Relaxed structures from a DFT study of RuCl2(CO) adsorbed on Ru/Si-terminated CsCl-type RuSi(110)

They can include metastable forms and reference structures, such as a clean host or a free molecule. Learned potentials proposed many of the starting structures, and made any amorphous part.

A slab (CCl2ORu33Si32), relaxed in rev-vdW-DF2 with the first 32 atoms held:
69
Lattice="10.1525 0 0 -3.3842 9.5719 0 0 0 22.5" pbc="T T F"
Ru 0.846 1.196 6
Si 3.384 1.196 6
Ru 5.922 1.196 6
Si 8.46 1.196 6
Si 0 3.59 6
Ru 2.538 3.59 6
Si 5.076 3.59 6
Ru 7.614 3.59 6
Ru -0.846 5.982 6
Si 1.692 5.982 6
Ru 4.23 5.982 6
Si 6.768 5.982 6
Si -1.692 8.375 6
Ru 0.846 8.375 6
Si 3.384 8.375 6
Ru 5.922 8.375 6
Si 0 0 8.072
Ru 2.538 0 8.072
Si 5.076 0 8.072
Ru 7.614 0 8.072
Ru -0.846 2.393 8.072
Si 1.692 2.393 8.072
Ru 4.23 2.393 8.072
Si 6.768 2.393 8.072
Si -1.692 4.786 8.072
Ru 0.846 4.786 8.072
Si 3.384 4.786 8.072
Ru 5.922 4.786 8.072
Ru -2.538 7.179 8.072
Si 0 7.179 8.072
Ru 2.538 7.179 8.072
Si 5.076 7.179 8.072
Ru 5.923 1.203 10.084
Ru 2.536 3.586 10.1
Ru 7.656 3.566 10.108
Ru -0.84 5.985 10.085
Ru 4.234 5.988 10.073
Ru 0.809 8.407 10.108
Ru 5.929 8.384 10.089
Ru 0.849 1.2 10.159
Si 3.386 1.205 10.214
Si 8.458 1.191 10.205
Si 0.007 3.594 10.214
Si 5.074 3.596 10.167
Si 1.699 5.983 10.167
Si 6.761 5.977 10.165
Si -1.696 8.371 10.205
Si 3.381 8.367 10.165
Ru 4.267 2.426 12.127
Ru 0.865 4.832 12.127
Ru 5.924 4.779 12.105
Ru 7.597 7.129 12.113
Ru 2.531 7.178 12.105
Ru 4.189 9.539 12.113
Si 6.771 2.396 12.216
Ru 9.294 2.405 12.24
Si 1.76 2.489 12.219
Si 8.459 4.78 12.221
Si 0.002 7.182 12.216
Si 6.668 9.431 12.221
Ru -0.831 9.564 12.24
Si 1.687 9.569 12.221
Si 3.414 4.829 12.344
Si 5.028 7.111 12.337
Ru 0.625 0.884 14.136
Cl 9.221 2.564 14.675
Cl -0.657 9.549 14.675
C 6.545 9.257 15.251
O 5.987 8.468 15.887

A slab (CCl2ORu33Si32), relaxed in rev-vdW-DF2 with the first 32 atoms held:
69
Lattice="10.1525 0 0 -3.3842 9.5719 0 0 0 22.5" pbc="T T F"
Ru 0.846 1.196 6
Si 3.384 1.196 6
Ru 5.922 1.196 6
Si 8.46 1.196 6
Si 0 3.59 6
Ru 2.538 3.59 6
Si 5.076 3.59 6
Ru 7.614 3.59 6
Ru -0.846 5.982 6
Si 1.692 5.982 6
Ru 4.23 5.982 6
Si 6.768 5.982 6
Si -1.692 8.375 6
Ru 0.846 8.375 6
Si 3.384 8.375 6
Ru 5.922 8.375 6
Si 0 0 8.072
Ru 2.538 0 8.072
Si 5.076 0 8.072
Ru 7.614 0 8.072
Ru -0.846 2.393 8.072
Si 1.692 2.393 8.072
Ru 4.23 2.393 8.072
Si 6.768 2.393 8.072
Si -1.692 4.786 8.072
Ru 0.846 4.786 8.072
Si 3.384 4.786 8.072
Ru 5.922 4.786 8.072
Ru -2.538 7.179 8.072
Si 0 7.179 8.072
Ru 2.538 7.179 8.072
Si 5.076 7.179 8.072
Ru 0.876 1.18 10.098
Ru 5.91 1.182 10.073
Ru 2.522 3.598 10.115
Ru 7.609 3.583 10.076
Ru -0.815 5.937 10.126
Ru 4.183 6.017 10.126
Ru 5.919 8.381 10.081
Si 3.387 1.203 10.195
Si 8.467 1.202 10.157
Si 0 3.577 10.194
Si 5.081 3.589 10.173
Si 1.686 5.957 10.197
Si 6.757 5.979 10.157
Ru 0.845 8.338 10.169
Si -1.716 8.39 10.197
Si 3.404 8.392 10.2
Ru 7.647 0.046 12.118
Ru 4.268 2.404 12.123
Ru 9.287 2.385 12.107
Ru 5.928 4.8 12.112
Ru 7.568 7.145 12.105
Si -0.13 7.182 12.137
Ru 2.5 0.051 12.197
Si 5.15 0.057 12.158
Si 1.685 2.372 12.191
Ru 0.911 4.758 12.226
Si 3.457 4.785 12.25
Si 6.782 2.438 12.318
Si 8.433 4.753 12.26
Ru 2.582 7.179 12.288
Si 5.071 7.196 12.294
Si 6.762 9.554 12.288
Ru 0.647 6.865 14.266
C 2.567 7.254 14.341
Cl -0.119 9.083 14.583
Cl 0.967 4.605 14.698
O 3.262 7.425 15.285

A slab (CCl2ORu33Si32), relaxed in rev-vdW-DF2 with the first 32 atoms held:
69
Lattice="10.1525 0 0 -3.3842 9.5719 0 0 0 22.5" pbc="T T F"
Ru 0.846 1.196 6
Si 3.384 1.196 6
Ru 5.922 1.196 6
Si 8.46 1.196 6
Si 0 3.59 6
Ru 2.538 3.59 6
Si 5.076 3.59 6
Ru 7.614 3.59 6
Ru -0.846 5.982 6
Si 1.692 5.982 6
Ru 4.23 5.982 6
Si 6.768 5.982 6
Si -1.692 8.375 6
Ru 0.846 8.375 6
Si 3.384 8.375 6
Ru 5.922 8.375 6
Si 0 0 8.072
Ru 2.538 0 8.072
Si 5.076 0 8.072
Ru 7.614 0 8.072
Ru -0.846 2.393 8.072
Si 1.692 2.393 8.072
Ru 4.23 2.393 8.072
Si 6.768 2.393 8.072
Si -1.692 4.786 8.072
Ru 0.846 4.786 8.072
Si 3.384 4.786 8.072
Ru 5.922 4.786 8.072
Ru -2.538 7.179 8.072
Si 0 7.179 8.072
Ru 2.538 7.179 8.072
Si 5.076 7.179 8.072
Ru 0.852 1.192 10.084
Ru 5.917 1.202 10.075
Ru 2.54 3.602 10.086
Ru 7.624 3.592 10.077
Ru -0.877 6.008 10.115
Ru 4.255 5.969 10.131
Ru 0.831 8.383 10.085
Ru 5.946 8.364 10.101
Si 3.37 1.193 10.173
Si 8.471 1.201 10.168
Si 0.006 3.585 10.177
Si 5.065 3.58 10.2
Si 1.683 5.982 10.194
Si 6.772 5.955 10.246
Si -1.695 8.374 10.203
Si 3.351 8.378 10.185
Ru 7.608 0.035 12.102
Ru -0.817 2.375 12.126
Ru 4.184 2.359 12.117
Ru 0.825 4.774 12.122
Ru 2.484 7.197 12.13
Si 5.07 7.296 12.12
Ru -0.86 9.566 12.134
Si 0.018 0.041 12.249
Si 6.82 2.338 12.21
Ru 6.004 4.608 12.198
Si -0.008 7.178 12.245
Ru 7.589 7.154 12.225
Si 1.691 9.568 12.24
Si 1.696 2.397 12.281
Si -1.674 4.761 12.257
Si 3.316 4.772 12.383
Ru 4.427 6.16 13.969
Cl 5.592 4.165 14.609
Cl 6.821 7.246 14.58
C 3.147 7.096 14.966
O 2.356 7.639 15.622

A slab (CCl2ORu33Si32), relaxed in rev-vdW-DF2 with the first 32 atoms held:
69
Lattice="10.1525 0 0 -3.3842 9.5719 0 0 0 22.5" pbc="T T F"
Ru 0.846 1.196 6
Si 3.384 1.196 6
Ru 5.922 1.196 6
Si 8.46 1.196 6
Si 0 3.59 6
Ru 2.538 3.59 6
Si 5.076 3.59 6
Ru 7.614 3.59 6
Ru -0.846 5.982 6
Si 1.692 5.982 6
Ru 4.23 5.982 6
Si 6.768 5.982 6
Si -1.692 8.375 6
Ru 0.846 8.375 6
Si 3.384 8.375 6
Ru 5.922 8.375 6
Si 0 0 8.072
Ru 2.538 0 8.072
Si 5.076 0 8.072
Ru 7.614 0 8.072
Ru -0.846 2.393 8.072
Si 1.692 2.393 8.072
Ru 4.23 2.393 8.072
Si 6.768 2.393 8.072
Si -1.692 4.786 8.072
Ru 0.846 4.786 8.072
Si 3.384 4.786 8.072
Ru 5.922 4.786 8.072
Ru -2.538 7.179 8.072
Si 0 7.179 8.072
Ru 2.538 7.179 8.072
Si 5.076 7.179 8.072
Ru 0.853 1.192 10.084
Ru 5.887 1.217 10.115
Ru 2.557 3.572 10.101
Ru 7.615 3.58 10.076
Ru -0.852 5.986 10.075
Ru 4.252 5.964 10.132
Ru 0.834 8.386 10.085
Ru 5.911 8.369 10.086
Si 3.384 1.2 10.203
Si 8.466 1.192 10.177
Si -0.001 3.578 10.168
Si 5.103 3.595 10.246
Si 1.68 6.013 10.185
Si 6.773 5.995 10.2
Si -1.693 8.39 10.172
Si 3.381 8.384 10.194
Ru 2.539 0.015 12.134
Ru 7.619 0.023 12.122
Ru -0.819 2.372 12.126
Ru 0.811 4.78 12.101
Si 3.271 4.756 12.125
Ru -2.522 7.233 12.115
Ru 2.502 7.223 12.131
Si 5.075 0.009 12.245
Si 1.659 2.362 12.249
Ru 4.244 2.424 12.225
Si -1.623 4.757 12.21
Ru 6.118 4.766 12.199
Si 0.003 7.181 12.24
Si 6.797 2.382 12.256
Si 6.766 9.567 12.28
Si 5.067 7.244 12.381
Ru 4.133 5.743 13.973
Cl 3.89 3.111 14.579
Cl 6.397 5.291 14.612
C 2.829 6.647 14.967
O 2.058 7.219 15.621

A slab (CCl2ORu33Si32), relaxed in rev-vdW-DF2 with the first 32 atoms held:
69
Lattice="10.1525 0 0 -3.3842 9.5719 0 0 0 22.5" pbc="T T F"
Ru 0.846 1.196 6
Si 3.384 1.196 6
Ru 5.922 1.196 6
Si 8.46 1.196 6
Si 0 3.59 6
Ru 2.538 3.59 6
Si 5.076 3.59 6
Ru 7.614 3.59 6
Ru -0.846 5.982 6
Si 1.692 5.982 6
Ru 4.23 5.982 6
Si 6.768 5.982 6
Si -1.692 8.375 6
Ru 0.846 8.375 6
Si 3.384 8.375 6
Ru 5.922 8.375 6
Si 0 0 8.072
Ru 2.538 0 8.072
Si 5.076 0 8.072
Ru 7.614 0 8.072
Ru -0.846 2.393 8.072
Si 1.692 2.393 8.072
Ru 4.23 2.393 8.072
Si 6.768 2.393 8.072
Si -1.692 4.786 8.072
Ru 0.846 4.786 8.072
Si 3.384 4.786 8.072
Ru 5.922 4.786 8.072
Ru -2.538 7.179 8.072
Si 0 7.179 8.072
Ru 2.538 7.179 8.072
Si 5.076 7.179 8.072
Ru 0.821 1.204 10.112
Ru 5.93 1.203 10.089
Ru 2.545 3.579 10.086
Ru 7.609 3.568 10.109
Ru -0.871 5.998 10.108
Ru 4.242 5.963 10.106
Ru 0.853 8.37 10.07
Ru 5.932 8.37 10.108
Si 3.398 1.188 10.171
Si 8.46 1.188 10.21
Si 0.032 3.587 10.204
Si 5.062 3.581 10.202
Si 1.698 6.001 10.19
Si 6.73 5.994 10.195
Si -1.675 8.39 10.198
Si 3.383 8.379 10.179
Si 8.401 4.772 12.007
Ru 7.59 0.009 12.138
Ru 4.231 2.376 12.133
Ru 0.901 4.813 12.126
Ru 2.547 7.202 12.136
Ru -0.795 9.562 12.119
Si 10.136 0.033 12.241
Ru -0.789 2.423 12.214
Si 1.736 2.379 12.226
Si 6.747 2.356 12.226
Ru 5.897 4.811 12.194
Ru 7.56 7.278 12.206
Si 3.363 4.788 12.264
Si 5.054 7.199 12.283
Si 1.686 9.565 12.282
Si 0.001 7.112 12.449
Ru -1.25 5.574 14.012
C -2.095 7.323 14.3
Cl -0.547 3.32 14.613
Cl 6.59 4.762 14.617
O -2.285 8.07 15.191
